Relaxed surfaces of Ca2Ni5O12 (P-1)

Miller indices refer to the conventional cell with roughly a = 7.4 Å, b = 5.6 Å, c = 6.2 Å, alpha = 63.1°, beta = 101.8°, gamma = 79.0°. A slab's termination, or an adsorbate's site, needn't be the most stable one. Unless it was free, the lattice is the bulk crystal's, which may come from another functional.

A (001) slab (4 Ca, 10 Ni and 24 O atoms), relaxed in r2SCAN+rVV10+U:
38
Lattice="5.591 0 0 -1.4106 7.2446 0 0 0 24.9634" pbc="T T F"
Ca 2.802 1.813 7.804
O 2.782 3.675 8.81
O 1.26 0.949 8.908
O 4.34 0.94 8.914
O -0.002 3.423 8.885
O 1.386 5.909 8.898
O 4.192 5.871 8.912
Ni 1.397 4.264 9.834
Ni 4.179 4.257 9.838
Ni 0.001 1.841 9.909
Ni -0.01 6.674 9.882
Ni 2.792 6.661 9.886
O 2.792 5.023 10.807
O -0.013 5.051 10.791
O 2.806 0.004 10.888
O 0.004 0.228 10.869
O 4.312 2.747 10.913
O 1.283 2.769 10.901
Ca 2.794 1.732 12.243
Ca -0.008 3.758 12.721
O 1.504 2.721 14.062
O 4.066 2.743 14.05
O 2.782 5.263 14.094
O -0.019 5.486 14.075
O 2.8 0.439 14.172
O -0.005 0.468 14.157
Ni 1.39 1.227 15.129
Ni 4.198 1.234 15.125
Ni 2.786 3.649 15.055
Ni 1.386 6.061 15.081
Ni 4.175 6.074 15.077
O 4.038 4.55 16.049
O 2.788 2.068 16.078
O 1.527 4.541 16.055
O -0.01 6.826 16.066
O 2.775 6.864 16.051
O 0.005 1.816 16.154
Ca -0.016 3.677 17.159

A (-112) slab (8 Ca, 20 Ni and 48 O atoms), relaxed in r2SCAN+rVV10+U:
76
Lattice="7.6426 0 0 -3.7817 9.3059 0 0 0 27.3849" pbc="T T F"
O -0.157 6.767 7.941
O 5.497 0.307 8.231
O -0.57 2.368 8.27
O 3.5 1.739 8.439
Ni 5.358 2.085 8.438
O -1.667 8.653 8.838
Ni 0.034 9.228 8.774
Ca 0.124 0.359 9.036
O 0.384 7.362 9.058
Ca 0.652 3.858 9.287
O 4.415 6.495 9.408
Ni -1.398 6.932 9.404
Ni 4.718 4.63 9.763
O -1.17 5.126 9.782
O 2.924 4.095 9.856
O 5.071 2.888 10.027
Ni 3.291 2.262 10.219
O 1.488 1.864 10.352
O 3.917 0.55 10.458
O 3.645 8.669 10.964
Ni 4.133 6.944 11.223
O -1.709 7.249 11.19
O 2.317 6.411 11.384
O 4.443 5.144 11.611
O 0.944 4.004 11.651
Ni 2.681 4.598 11.694
O 3.054 2.77 12.021
Ni 1.267 2.241 12.18
Ca -0.939 5.168 12.169
Ca -0.345 8.655 12.291
O -0.534 1.77 12.374
O 1.544 0.468 12.692
Ni 3.645 9.242 12.68
O 1.865 8.739 12.892
O 3.971 7.438 13.013
Ni 2.173 6.905 13.194
O 2.631 5.174 13.405
O 0.374 6.582 13.356
O 1.098 2.573 14.029
O -1.159 3.981 13.98
Ni -0.702 2.25 14.19
O 5.143 1.717 14.372
O 7.249 0.416 14.492
O -0.072 8.687 14.693
Ni 1.688 9.219 14.705
O 2.005 7.386 15.011
Ca 1.816 0.501 15.094
Ca 2.411 3.987 15.216
Ni 0.205 6.914 15.205
O -1.583 6.385 15.364
Ni -1.21 4.557 15.691
O 0.527 5.151 15.733
O 4.671 4.011 15.774
O -0.845 2.744 16.001
O 3.18 1.907 16.195
Ni 4.981 2.211 16.162
O 5.469 0.486 16.42
O -2.446 8.605 16.927
O -0.016 7.292 17.033
Ni -1.82 6.893 17.166
O 4.043 6.267 17.358
O -1.453 5.06 17.529
O 2.641 4.029 17.603
Ni 4.396 4.525 17.622
Ni 2.869 2.223 17.981
O 4.699 2.66 17.977
Ca 0.82 5.298 18.098
O 1.088 1.794 18.326
Ca 1.348 8.796 18.349
O 3.139 0.502 18.547
Ni -2.344 9.234 18.611
Ni 3.756 7.071 18.947
O -2.029 7.416 18.946
O 2.041 6.787 19.115
O 3.617 8.848 19.153
O 1.629 2.388 19.444

A (11-1) slab (8 Ca, 20 Ni and 48 O atoms), relaxed in r2SCAN+rVV10+U:
76
Lattice="8.3642 0 0 -2.589 8.2126 0 0 0 27.2973" pbc="T T F"
O 3.784 0.968 7.521
O 2.605 1.733 7.673
O 4.847 1.643 8.128
Ca 3.452 3.651 8.539
O 2.8 5.722 8.504
O 5.549 5.173 8.797
O 0.142 5.284 8.781
Ni -1.342 6.407 9.091
Ni 1.402 6.61 9.218
Ca 1.038 1.281 9.308
Ni 4.224 6.527 9.257
O -0.087 7.661 9.383
O 5.674 7.607 9.459
O 2.831 7.683 9.8
Ni 5.186 1.263 9.901
O 7.217 3.203 10.211
O 1.617 3.301 10.226
O 4.571 2.989 10.314
Ni 5.779 4.409 10.53
Ni 0.204 4.49 10.499
O 1.308 5.861 10.83
O -1.24 5.579 10.89
O 4.551 5.722 10.94
O 0.313 1.459 11.574
O 5.796 1.322 11.738
O 2.998 1.364 11.851
Ca -2.292 7.398 11.886
Ni 7.237 2.553 11.984
Ni 1.662 2.652 12.039
Ni 4.412 2.585 12.092
O 0.238 3.816 12.251
O 5.835 3.77 12.273
Ca 2.867 6.04 12.368
O 3.082 3.783 12.484
O 4.42 7.564 13.415
O 1.736 7.734 13.431
Ni 5.797 0.704 13.601
O -0.908 7.705 13.554
Ni 2.957 0.774 13.656
O 7.073 1.986 13.703
O 4.429 1.957 13.826
O 1.745 2.127 13.842
O 3.084 5.908 14.773
Ca 3.298 3.651 14.889
O 0.331 5.921 14.984
O 5.927 5.875 15.005
Ni 4.504 7.039 15.218
Ni 1.753 7.105 15.165
Ni -1.072 7.138 15.273
O 5.757 0.114 15.406
Ca 0.094 2.292 15.371
O 2.958 0.157 15.519
O 0.077 0.019 15.683
O 1.615 3.969 16.317
O 4.857 3.83 16.427
O -0.959 4.111 16.366
Ni 0.386 5.282 16.727
Ni 5.961 5.2 16.757
O 1.594 6.701 16.942
O 4.548 6.39 17.031
O -1.051 6.487 17.046
Ni 3.569 0.215 17.356
O 3.334 2.007 17.458
O 0.491 2.083 17.797
Ca 7.717 0.197 17.949
O 6.252 2.03 17.873
Ni 4.763 3.08 18.039
Ni 1.941 3.163 18
Ni -0.857 3.283 18.165
O 6.024 4.406 18.476
O 0.616 4.518 18.46
Ca 2.716 6.038 18.715
O 3.365 3.966 18.755
O 1.32 8.047 19.128
O 3.562 7.955 19.583
O 4.972 0.508 19.735

A (101) slab (12 Ca, 30 Ni and 72 O atoms), relaxed in r2SCAN+rVV10+U:
114
Lattice="10.5559 0 0 -1.4639 11.0858 0 0 0 25.8447" pbc="T T F"
Ni -0.604 8.227 7.835
O -0.294 2.605 7.899
O 0.727 7.159 7.95
O 0.214 9.708 8.04
O 6.988 2.329 8.288
O 6.595 5.099 8.267
O 6.238 7.863 8.279
O 5.837 10.66 8.257
O 0.915 2.188 8.383
Ni 7.945 3.905 8.638
O 8.919 5.414 8.61
Ni 7.586 6.622 8.637
Ni 8.297 1.072 8.699
Ni 7.212 9.392 8.651
O 8.124 10.938 8.825
O 8.577 8.184 8.945
O 9.33 2.644 9.018
Ca 2.057 8.73 8.985
Ca 2.81 3.173 9.145
O 4.893 3.463 9.309
O 4.158 9.015 9.325
O 5.052 0.67 9.47
O 4.313 6.215 9.458
Ca 1.093 0.124 9.604
Ca 0.318 5.792 9.675
Ni 6.063 2.227 9.893
Ni 5.688 4.978 9.895
Ni 5.327 7.763 9.893
Ni 4.964 10.515 9.892
O 7.418 0.994 10.324
O 6.659 6.521 10.343
O 6.98 3.745 10.422
O 6.252 9.288 10.405
O 2.234 4.683 10.613
O 2.699 1.615 10.669
O 1.953 7.21 10.688
O 1.586 10.194 10.675
Ni 4.172 0.544 11.117
Ni 3.414 6.104 11.096
O 4.843 4.999 11.543
O 5.275 1.976 11.557
O 4.521 7.507 11.559
O 4.156 10.555 11.562
O 0.904 0.106 11.91
O 0.549 2.887 11.879
O 0.162 5.664 11.914
O -0.158 8.433 11.868
Ni 1.892 1.66 12.326
Ni 1.523 4.424 12.308
Ni 1.168 7.214 12.344
Ni 0.821 9.96 12.318
Ca 7.193 0.957 12.648
Ca 6.441 6.495 12.641
O 2.518 5.964 12.742
O 3.256 0.429 12.757
O 2.721 3.178 12.852
O 8.612 6.793 12.941
O 1.998 8.716 12.903
O 9.353 1.245 12.993
O 8.818 3.994 13.087
O 8.092 9.545 13.103
Ca 4.881 3.466 13.197
Ca 4.169 9.014 13.204
Ni 10.551 -0.001 13.537
Ni 10.181 2.763 13.518
Ni 9.789 5.549 13.526
Ni 9.442 8.295 13.5
O 0.614 4.317 13.935
O -0.108 9.845 13.93
O 0.969 1.536 13.966
O 0.212 7.076 13.976
O 6.798 2.447 14.288
O 6.454 4.954 14.283
O 6.088 8.002 14.286
O 5.767 10.51 14.301
Ni 7.902 3.88 14.728
Ni 7.196 9.405 14.749
O 9.375 2.808 15.175
O 9.024 5.315 15.169
O 8.657 8.299 15.156
O 8.375 10.826 15.231
O 5.094 0.678 15.422
O 4.357 6.221 15.44
O 4.655 3.429 15.521
O 3.951 8.988 15.501
Ni 4.922 10.531 15.949
Ni 6.011 2.196 15.951
Ni 5.646 4.994 15.953
Ni 5.283 7.746 15.952
Ca 0.425 4.299 16.24
Ca -0.264 9.717 16.17
O 7.022 3.753 16.375
O 6.297 9.294 16.387
O 7.181 0.961 16.536
O 6.452 6.494 16.519
Ca 9.264 1.25 16.7
O 2.744 1.779 16.826
Ca 8.553 6.779 16.86
O 2.033 7.325 16.899
O 2.486 4.57 17.02
Ni 3.777 3.352 17.146
Ni 4.129 0.518 17.207
Ni 3.398 6.117 17.194
Ni 3.024 8.887 17.208
O 1.691 10.095 17.234
O 0.603 2.235 17.462
O 5.086 2.094 17.557
O 4.773 4.849 17.587
O 4.372 7.646 17.566
O 4.015 10.41 17.578
O -0.16 5.801 17.805
O 1.812 1.818 17.946
O -0.673 8.35 17.895
Ni 0.658 7.282 18.01

A (100) slab (4 Ca, 10 Ni and 24 O atoms), relaxed in r2SCAN+rVV10+U with the first 17 atoms held:
38
Lattice="5.591 0 0 -2.7985 5.5242 0 0 0 28.1834" pbc="T T F"
O 1.398 5.079 11.614
O -1.394 5.084 11.657
Ni -0.005 3.908 12.074
Ni 2.806 3.907 12.059
O -1.399 2.775 12.301
O 1.404 2.732 12.518
Ca 4.207 0.923 13.475
O 0.137 4.397 13.838
O 2.676 4.393 13.826
Ni 1.408 3.124 14.345
O 0.139 1.855 14.865
O 2.678 1.852 14.853
Ca -1.392 5.326 15.216
O 1.411 3.516 16.173
O -1.376 3.473 16.39
Ni 0.009 2.341 16.632
Ni 2.82 2.341 16.617
Ni 0.018 4.419 7.255
O 1.411 3.936 8.038
O -1.401 3.975 8.059
Ca 4.203 1.968 9.239
O -0.011 0.275 9.376
O 2.82 0.284 9.387
Ni 1.407 4.629 9.732
Ni -1.399 4.721 9.771
O 2.82 3.521 10.239
O -0.017 3.52 10.254
O 1.388 1.165 17.133
O 4.236 1.173 17.057
O 2.818 2.788 18.37
O 0.005 2.835 18.5
Ca -1.483 4.579 18.731
Ni 4.205 1.64 19.002
Ni 1.468 1.774 19.076
O 2.816 0.537 19.344
O 0.065 0.708 19.635
O 3.431 2.699 20.598
O 2.224 2.306 20.807

A (-113) slab (10 Ca, 25 Ni and 60 O atoms), relaxed in r2SCAN+rVV10+U:
95
Lattice="10.075 0 0 0.9566 10.2115 0 0 0 25.1767" pbc="T T F"
O 6.16 3.501 7.649
O 10.088 5.358 7.618
Ca 7.802 7.845 7.679
O 7.353 5.776 7.837
Ni 1.064 3.852 8.037
O 9.55 2.989 8.059
Ni 8.552 4.473 8.209
O 4.768 6.566 8.225
O 2.004 2.397 8.263
O 1.972 7.125 8.582
Ni 5.867 5.105 8.679
O 6.941 3.573 8.785
Ni 3.155 5.74 8.9
O 9.467 7.703 8.967
Ni 10.524 6.239 9.219
O 6.485 8.539 9.211
O 4.31 4.383 9.338
Ca 3.827 2.202 9.436
O 1.696 4.84 9.421
Ca 0.429 1.32 9.482
O 3.88 8.974 9.55
O 9.153 5.113 9.784
Ni 5.083 7.531 9.816
O 1.14 9.359 9.826
O 6.077 6.051 10.242
Ni 2.35 8.072 10.177
O 8.606 10.084 10.241
O 3.564 6.699 10.487
O 4.908 0.494 10.568
Ni 9.723 8.597 10.557
O 0.828 7.159 10.837
Ni 7.014 9.243 10.815
O 2.3 1.102 10.901
Ni 4.287 9.816 11.176
O 8.146 7.869 11.285
O 9.418 1.751 11.36
O 5.485 8.387 11.419
Ca 7.884 5.647 11.542
O 6.823 2.226 11.653
Ca 4.435 4.9 11.669
O 2.907 8.815 11.74
O 4.079 2.671 11.814
Ni 8.002 0.753 11.883
Ni 5.272 1.34 12.223
O 9.925 9.444 12.22
O 1.409 3.332 12.371
O 7.377 10.1 12.439
Ni 2.567 1.888 12.588
O 8.789 3.888 12.738
O 3.725 0.445 12.806
Ni 9.938 2.437 12.953
O 6.242 4.545 12.957
Ni 7.208 3.024 13.294
O 1.056 1.106 13.363
O 3.185 5.173 13.437
O 8.387 1.551 13.523
Ca 1.657 9.089 13.507
Ca 8.282 8.341 13.635
O 5.792 2.026 13.817
O 0.607 5.601 13.758
O 8.02 6.119 13.892
Ni 1.805 4.172 14.001
O 2.835 2.675 14.275
O 5.263 6.83 14.34
Ni 9.152 4.746 14.362
O 10.302 3.283 14.608
Ni 6.444 5.392 14.62
O 2.527 7.289 14.689
O 7.561 3.904 14.936
O 10.089 7.937 14.934
Ni 3.741 5.917 15
O 4.952 4.63 15.351
Ni 1.009 6.458 15.36
O 7.013 8.875 15.393
O 2.211 5.014 15.627
Ca 1.308 1.575 15.741
Ca 4.706 2.457 15.695
O 4.395 9.148 15.756
O 1.782 9.606 15.839
O 9.682 5.45 15.966
Ni 5.643 7.749 15.958
O 6.699 6.285 16.21
Ni 2.937 8.248 16.277
O 8.268 0.204 16.392
Ni 10.3 8.883 16.497
O 4.12 6.864 16.594
O 3.131 1.38 16.914
O 1.324 7.422 16.952
Ni 7.615 9.516 16.967
O 5.66 0.788 17.118
Ni 5.027 10.137 17.139
O 8.813 8.213 17.34
O 9.05 0.276 17.528
Ca 8.364 6.144 17.497
O 6.079 8.63 17.559

A (110) slab (12 Ca, 30 Ni and 72 O atoms), relaxed in r2SCAN+rVV10+U with the first 44 atoms held:
114
Lattice="7.6426 0 0 -3.502 11.8741 0 0 0 28.9503" pbc="T T F"
O 5.463 2.372 12.135
O 3.712 8.309 12.135
O -0.192 4.388 12.163
O -1.943 10.325 12.163
O 3.53 0.443 12.326
O 1.779 6.38 12.326
Ni 5.332 0.584 12.652
Ni -0.377 2.581 12.67
Ni 1.602 4.551 12.661
Ni 3.581 6.521 12.652
Ni -2.128 8.518 12.67
Ni -0.149 10.488 12.661
O 1.426 2.722 12.995
O -0.325 8.659 12.995
O 7.135 0.793 13.187
O 3.397 4.714 13.159
O 5.384 6.73 13.187
O 1.646 10.651 13.159
Ca 2.774 1.535 14.372
O 6.768 2.836 14.386
O 1.305 5.05 14.437
Ca 1.023 7.472 14.372
O 5.017 8.773 14.386
O -0.446 10.987 14.437
O 4.996 0.912 14.478
O 3.245 6.849 14.478
Ni 6.775 1.128 14.988
Ni 3.057 5.045 14.987
Ni 5.024 7.065 14.988
Ni 1.306 10.982 14.987
O 0.884 1.123 15.538
O 4.836 5.261 15.496
O -0.867 7.06 15.538
O 3.085 11.198 15.496
O 3.064 3.337 15.589
Ca -0.584 4.638 15.602
O 1.313 9.274 15.589
Ca -2.335 10.575 15.602
O 6.435 1.459 16.816
O 2.697 5.38 16.788
O 4.684 7.396 16.816
O 0.946 11.317 16.788
O 0.764 3.451 16.979
O -0.987 9.388 16.979
O 4.677 3.324 7.63
O 2.926 9.261 7.63
O 2.564 1.464 7.863
O 0.813 7.401 7.863
O 2.464 5.729 8.047
O 0.713 11.666 8.047
Ni 4.353 1.595 8.113
Ni 6.377 3.487 8.081
Ni 2.602 7.532 8.113
Ni 4.626 9.424 8.081
Ni 0.689 5.667 8.235
Ni -1.062 11.604 8.235
O 0.488 3.818 8.523
O -1.263 9.755 8.523
O 6.177 1.552 8.555
O 4.426 7.489 8.555
Ca 3.732 4.531 9.487
Ca 1.981 10.469 9.487
O 4.106 2.074 9.822
O -0.06 5.784 9.81
O 2.355 8.011 9.822
O -1.811 11.721 9.81
O 5.982 3.84 9.861
O 4.231 9.777 9.861
Ni 5.846 2.015 10.344
Ni 0.114 4.069 10.348
Ni 4.095 7.952 10.344
Ni -1.637 10.006 10.348
O -0.026 2.252 10.845
O -1.777 8.189 10.845
O 5.816 0.3 10.925
Ca 2.187 1.699 10.948
O 1.89 4.105 10.851
O 4.065 6.237 10.925
Ca 0.436 7.636 10.948
O 0.139 10.042 10.851
Ni 0.594 1.619 17.308
Ni 2.557 3.589 17.293
Ni 4.52 5.577 17.325
Ni -1.157 7.556 17.308
Ni 0.806 9.526 17.293
Ni 2.769 11.514 17.325
O 4.383 3.761 17.745
O -1.308 5.718 17.652
O 2.632 9.698 17.745
O -3.059 11.655 17.652
O 2.384 1.792 17.763
O 0.633 7.729 17.763
Ca -0.027 4.454 19.031
Ca -1.778 10.391 19.031
O 0.284 2.075 19.084
O 2.268 3.905 19.134
O 4.131 5.713 19.1
O -1.467 8.012 19.084
O 0.517 9.842 19.134
O 2.38 11.65 19.1
Ni 4.125 3.916 19.526
Ni 2.374 9.853 19.526
Ni 2.033 2.078 19.649
Ni 0.282 8.015 19.649
O 3.808 2.245 20.149
O 5.793 3.853 20.11
O 2.057 8.182 20.149
O 4.042 9.79 20.11
Ca 6.037 1.613 20.303
Ca 4.286 7.55 20.303
O 1.642 1.303 21.18
O -0.109 7.24 21.18
O 0.419 1.181 21.611
O -1.332 7.118 21.611

A (301) slab (12 Ca, 30 Ni and 72 O atoms), relaxed in r2SCAN+rVV10+U:
114
Lattice="5.591 0 0 1.3759 20.1665 0 0 0 24.9971" pbc="T T F"
O 5.591 10.683 7.488
O 2.795 12.961 7.675
O 1.38 20.032 7.655
O 4.232 20.035 7.662
O 2.794 10.522 7.781
Ni 1.378 11.811 7.821
Ni 4.212 11.811 7.821
O 1.426 17.635 7.789
O 4.183 17.636 7.789
Ni 5.6 18.845 7.841
O 1.183 6.567 7.907
O 4.378 6.583 7.875
O 5.59 12.986 7.904
Ni 2.806 18.898 7.872
Ca 4.244 1.647 8.136
O 1.285 4.001 8.139
Ca 5.585 8.516 8.087
O 4.25 3.96 8.187
Ni 5.566 5.299 8.156
Ca 2.79 6.936 9.372
O 2.802 16.079 9.428
O 1.553 11.702 9.589
O 4.038 11.701 9.589
O 5.596 15.976 9.592
Ni 1.418 17.222 9.618
Ni 4.185 17.222 9.618
O 5.599 18.487 9.648
O 1.515 8.994 9.741
O 4.075 8.994 9.734
Ni 2.795 10.323 9.654
O 2.802 18.47 9.707
Ca 2.797 13.882 9.773
O 2.817 2.494 9.887
O 5.566 2.478 9.901
Ni 1.403 3.735 9.905
O 5.605 4.996 9.949
Ni 4.179 3.771 9.989
O 2.774 4.88 10.213
Ca 5.592 12.19 11.122
O 1.276 14.288 11.438
Ni 5.596 15.646 11.439
O 1.273 17.022 11.441
O 4.321 17.02 11.442
O 4.18 0.965 11.506
O 2.795 10.13 11.516
O 4.324 14.285 11.452
O 2.804 7.622 11.612
O 5.593 7.63 11.577
Ni 1.391 8.872 11.572
Ni 4.209 8.877 11.565
O 1.401 0.845 11.731
Ni 2.801 2.111 11.745
Ni 5.577 2.103 11.744
O 1.381 3.34 11.749
O 5.602 10.038 11.707
O 4.198 3.346 11.85
Ca 5.581 19.004 11.954
Ca 2.793 17.365 13.063
O 2.799 12.856 13.168
O 1.396 6.164 13.31
O 5.616 12.862 13.269
Ni 1.42 14.099 13.274
Ni 4.196 14.091 13.273
O 5.596 15.357 13.287
Ni 5.606 7.33 13.445
O 1.404 8.572 13.441
O 4.194 8.581 13.406
O 4.203 6.072 13.502
Ni 2.788 7.325 13.453
O 2.817 15.237 13.512
Ni 1.402 0.556 13.579
O 0.13 1.914 13.579
O 2.673 1.917 13.566
O 1.509 19.347 13.576
O 4.052 19.349 13.575
Ca 1.405 4.013 13.895
O 4.223 11.322 14.805
Ni 2.818 12.431 15.029
O 1.392 11.206 15.069
Ni 5.595 12.467 15.112
O 1.431 13.724 15.117
O 4.181 13.708 15.13
Ca 4.2 2.32 15.245
O 2.922 7.208 15.284
O 5.482 7.208 15.277
O 5.571 17.898 15.311
O 1.401 0.226 15.426
O 2.959 4.501 15.429
O 5.444 4.501 15.429
Ni 4.202 5.879 15.363
O 2.775 17.882 15.37
Ni 1.364 19.146 15.4
Ni 4.188 19.146 15.4
O 4.195 0.123 15.59
Ca 4.207 9.267 15.646
O 2.747 12.242 16.831
Ca 1.412 7.686 16.93
Ni 1.432 10.903 16.861
O 5.712 12.201 16.879
Ca 2.754 14.555 16.882
O 1.407 3.216 17.114
O 2.619 9.619 17.142
O 5.814 9.635 17.111
Ni 5.568 17.47 17.146
Ni 2.786 4.391 17.197
Ni 5.619 4.391 17.197
O 4.203 5.68 17.237
Ni 2.773 17.524 17.177
O 1.356 18.733 17.229
O 4.19 18.733 17.228
O 4.202 3.241 17.343
O 1.402 16.337 17.363
O 4.141 16.334 17.356
O 1.407 5.519 17.53

A (21-1) slab (8 Ca, 20 Ni and 48 O atoms), relaxed in r2SCAN+rVV10+U:
76
Lattice="7.6426 0 0 -0.7357 10.0129 0 0 0 27.3531" pbc="T T F"
O 4.564 3.505 7.982
O 2.817 9.364 8.271
Ni 3.699 1.042 8.672
O 6.093 7.417 8.728
O 3.642 2.991 8.881
O 5.376 1.29 8.973
Ni 0.098 7.177 9.223
O 0.453 8.913 9.293
Ca 4.241 6.466 9.414
O 1.954 6.963 9.544
Ca 5.893 9.512 9.599
Ni 5.342 2.991 9.659
Ni 2.177 8.811 9.916
O 2.826 0.631 10.118
O 7.141 2.845 10.085
O 5.527 4.748 10.156
Ni -0.313 4.674 10.519
O 3.929 8.589 10.491
O -0.147 6.437 10.829
O 1.496 4.564 10.984
Ni 1.662 6.395 11.345
O 5.082 2.523 11.428
O 6.819 0.455 11.558
O 3.463 6.398 11.688
O 1.808 8.244 11.711
Ni 6.838 2.25 11.86
Ca 3.179 1.578 12.19
Ni 3.606 8.164 12.275
O 0.978 2.181 12.377
O 7.018 4.031 12.363
Ca 4.804 4.717 12.442
Ni 1.181 4.015 12.769
O 5.39 8.052 12.809
O 3.79 9.93 12.856
O 1.186 5.814 12.989
O 2.938 3.752 13.248
Ni 5.601 9.89 13.199
O 6.49 1.686 13.603
O -0.24 9.831 13.75
O 3.313 7.765 14.105
Ni 0.649 1.627 14.154
O 5.065 5.703 14.364
O 2.46 1.587 14.497
O 0.86 3.465 14.545
Ni 5.07 7.502 14.584
Ca 1.447 6.8 14.911
O 6.875 7.486 14.99
O 5.272 9.336 14.976
Ni 2.645 3.353 15.078
Ca 3.072 9.939 15.164
Ni -0.588 9.267 15.493
O 4.442 3.273 15.642
O 2.787 5.119 15.665
O 0.167 1.05 15.795
O 1.169 8.995 15.925
Ni 4.589 5.122 16.008
O 4.755 6.953 16.369
O 6.397 5.08 16.524
Ni 6.563 6.843 16.834
O 2.321 2.928 16.862
O 4.16 0.873 17.235
O 0.724 6.769 17.197
O 6.752 8.672 17.268
Ni 4.073 2.706 17.437
Ni 0.908 8.526 17.694
Ca 0.358 2.005 17.754
O 4.297 4.554 17.809
Ca 2.01 5.051 17.939
O 5.797 2.604 18.06
Ni 6.153 4.34 18.13
O 1.61 0.214 18.38
O 2.608 8.526 18.472
O 0.158 4.1 18.626
Ni 3.288 0.462 18.681
O 3.433 2.153 19.082
O 1.686 8.013 19.371

A (100) slab (4 Ca, 10 Ni and 24 O atoms), relaxed in r2SCAN+rVV10+U:
38
Lattice="5.591 0 0 -2.7985 5.5242 0 0 0 27.3188" pbc="T T F"
O 1.406 5.01 7.548
O -1.39 5.117 7.775
O -1.389 2.814 8.097
Ni -0.01 3.971 8.051
Ni 2.822 3.97 8.05
O 1.405 2.731 8.413
Ca 4.207 0.957 9.281
O 0.16 4.382 9.777
O 2.655 4.382 9.776
Ni 1.408 3.096 10.247
O 2.687 1.84 10.746
O 0.132 1.842 10.757
Ca -1.39 5.352 11.102
O 1.411 3.504 12.075
O -1.377 3.473 12.271
Ni 0.006 2.336 12.525
Ni 2.824 2.336 12.512
O 4.209 1.162 12.935
O 1.417 1.166 12.976
O 2.809 2.682 14.343
O 0.017 2.686 14.384
Ni 1.402 1.512 14.807
Ni 4.22 1.512 14.794
O 0.011 0.375 15.048
O 2.815 0.344 15.244
Ca 2.817 4.02 16.217
O 1.538 2.008 16.573
O 4.094 2.006 16.562
Ni 2.818 0.752 17.072
O -1.227 4.991 17.543
O 1.268 4.99 17.542
Ca 0.019 2.891 18.038
O 2.821 1.117 18.906
O 0.024 1.034 19.222
Ni -1.395 5.402 19.268
Ni 1.437 5.401 19.268
O 2.817 4.256 19.544
O 0.021 4.362 19.77

A (012) slab (8 Ca, 20 Ni and 48 O atoms), relaxed in r2SCAN+rVV10+U:
76
Lattice="7.3806 0 0 3.3998 9.4521 0 0 0 26.8759" pbc="T T F"
O 4.827 6.704 7.812
O 5.779 4.477 7.87
O 6.335 3.313 8.325
O 3.13 3.657 8.315
Ni 4.008 5.105 8.269
O 7.439 7.737 8.31
Ni 6.479 6.1 8.357
Ca 5.95 0.966 8.508
O 10.118 8.283 8.547
Ni 9.005 6.941 9.009
O 7.996 5.427 9.105
Ca 1.213 3.278 9.315
O 5.286 9.191 9.26
Ni 4.245 7.62 9.364
O 3.163 6.113 9.571
O 4.316 0.549 9.771
Ni 6.854 8.42 9.927
O 5.811 6.876 10.051
O 7.296 1.382 10.228
O 8.303 7.494 10.608
O 2.422 2.013 10.809
Ni 1.357 0.458 10.9
O 3.873 8.347 10.999
O 5.066 2.797 11.268
Ni 3.999 1.241 11.409
Ca 7.112 5.595 11.477
O 7.777 3.459 11.625
O 6.349 9.153 11.572
Ni 6.637 2 11.893
O 5.512 0.532 12.177
O 2.927 4.312 12.306
Ni 1.884 2.764 12.441
Ca 9.652 7.847 12.401
O 0.811 1.209 12.546
O 5.422 5.111 12.787
Ni 4.545 3.539 12.917
O 3.469 1.993 13.043
O 8.372 5.959 13.335
O 6.001 2.605 13.541
O 3.524 6.572 13.833
Ni 2.448 5.026 13.959
O 1.571 3.453 14.089
O 6.182 7.356 14.329
Ni 5.108 5.801 14.435
Ca 4.721 0.717 14.475
O 4.065 4.252 14.57
O 8.861 8.033 14.699
Ni 7.736 6.564 14.983
O 6.596 5.106 15.25
O 4.043 8.863 15.304
Ca 7.261 2.969 15.399
Ni 2.993 7.323 15.467
O 9.307 5.768 15.608
O 3.119 0.218 15.877
Ni 5.635 8.106 15.976
O 4.57 6.552 16.067
O 6.07 1.07 16.268
O 7.077 7.182 16.648
O 1.181 1.689 16.825
Ni 0.138 0.145 16.949
O 10.057 8.015 17.104
O 3.829 2.452 17.305
Ni 2.747 0.944 17.511
Ca 5.779 5.287 17.561
O 5.106 8.826 17.616
O 6.377 3.137 17.771
Ni 5.368 1.624 17.867
O 4.255 0.281 18.329
Ca 8.423 7.598 18.368
Ni 7.894 2.464 18.519
O 6.934 0.828 18.566
Ni 2.984 3.46 18.607
O 3.863 4.907 18.561
O 8.038 5.252 18.551
O 8.594 4.087 19.006
O 2.166 1.861 19.064
